Relaxed crystal structures

Li2Zn2W2O9 (P-3c1), relaxed in HSE06:
{"group": "P-3c1", "cell": {"a": 5.149, "c": 14.183}, "sites": [["Li", "4d", "1/3", "2/3", 0.0161], ["Zn", "4d", "1/3", "2/3", 0.3032], ["W", "4c", 0, 0, 0.1403], ["O", "6f", 0.2804, 0, 0.25], ["O", "12g", 0.0263, 0.3277, 0.9113]]}

Na2Zn2Mo2O9 (P-3c1), relaxed in HSE06:
{"group": "P-3c1", "cell": {"a": 5.264, "c": 14.926}, "sites": [["Na", "4d", "1/3", "2/3", 0.017], ["Zn", "4d", "1/3", "2/3", 0.2929], ["Mo", "4c", 0, 0, 0.1455], ["O", "6f", 0.2809, 0, 0.25], ["O", "12g", 0.0418, 0.323, 0.9023]]}

Li2Cd2W2O9 (P-3c1), relaxed in HSE06:
{"group": "P-3c1", "cell": {"a": 5.466, "c": 14.76}, "sites": [["Li", "4d", "1/3", "2/3", 0.0564], ["Cd", "4d", "1/3", "2/3", 0.3097], ["W", "4c", 0, 0, 0.1448], ["O", "6f", 0.261, 0, 0.25], ["O", "12g", -0.0034, 0.2967, 0.9051]]}

Li2Cd2W2O9 (P-3c1), relaxed in HSEsol:
{"group": "P-3c1", "cell": {"a": 5.405, "c": 14.287}, "sites": [["Li", "4d", "1/3", "2/3", 0.0415], ["Cd", "4d", "1/3", "2/3", 0.309], ["W", "4c", 0, 0, 0.1416], ["O", "6f", 0.2607, 0, 0.25], ["O", "12g", 0.0037, 0.3032, 0.9097]]}

Li2Zn2Mo2O9 (P-3c1), relaxed in HSE06:
{"group": "P-3c1", "cell": {"a": 5.152, "c": 14.099}, "sites": [["Li", "4d", "1/3", "2/3", 0.0152], ["Zn", "4d", "1/3", "2/3", 0.2959], ["Mo", "4c", 0, 0, 0.1384], ["O", "6f", 0.2806, 0, 0.25], ["O", "12g", 0.0242, 0.3243, 0.9114]]}

Na2Zn2W2O9 (P-3c1), relaxed in HSE06:
{"group": "P-3c1", "cell": {"a": 5.264, "c": 15.01}, "sites": [["Na", "4d", "1/3", "2/3", 0.0181], ["Zn", "4d", "1/3", "2/3", 0.3014], ["W", "4c", 0, 0, 0.1475], ["O", "6f", 0.2794, 0, 0.25], ["O", "12g", 0.0452, 0.3269, 0.9021]]}

Ag2Zn2W2O9 (P-3c1), relaxed in HSE06:
{"group": "P-3c1", "cell": {"a": 5.27, "c": 15.686}, "sites": [["Ag", "4d", "1/3", "2/3", 0.0184], ["Zn", "4d", "1/3", "2/3", 0.3002], ["W", "4c", 0, 0, 0.1525], ["O", "6f", 0.279, 0, 0.25], ["O", "12g", 0.0453, 0.3275, 0.895]]}
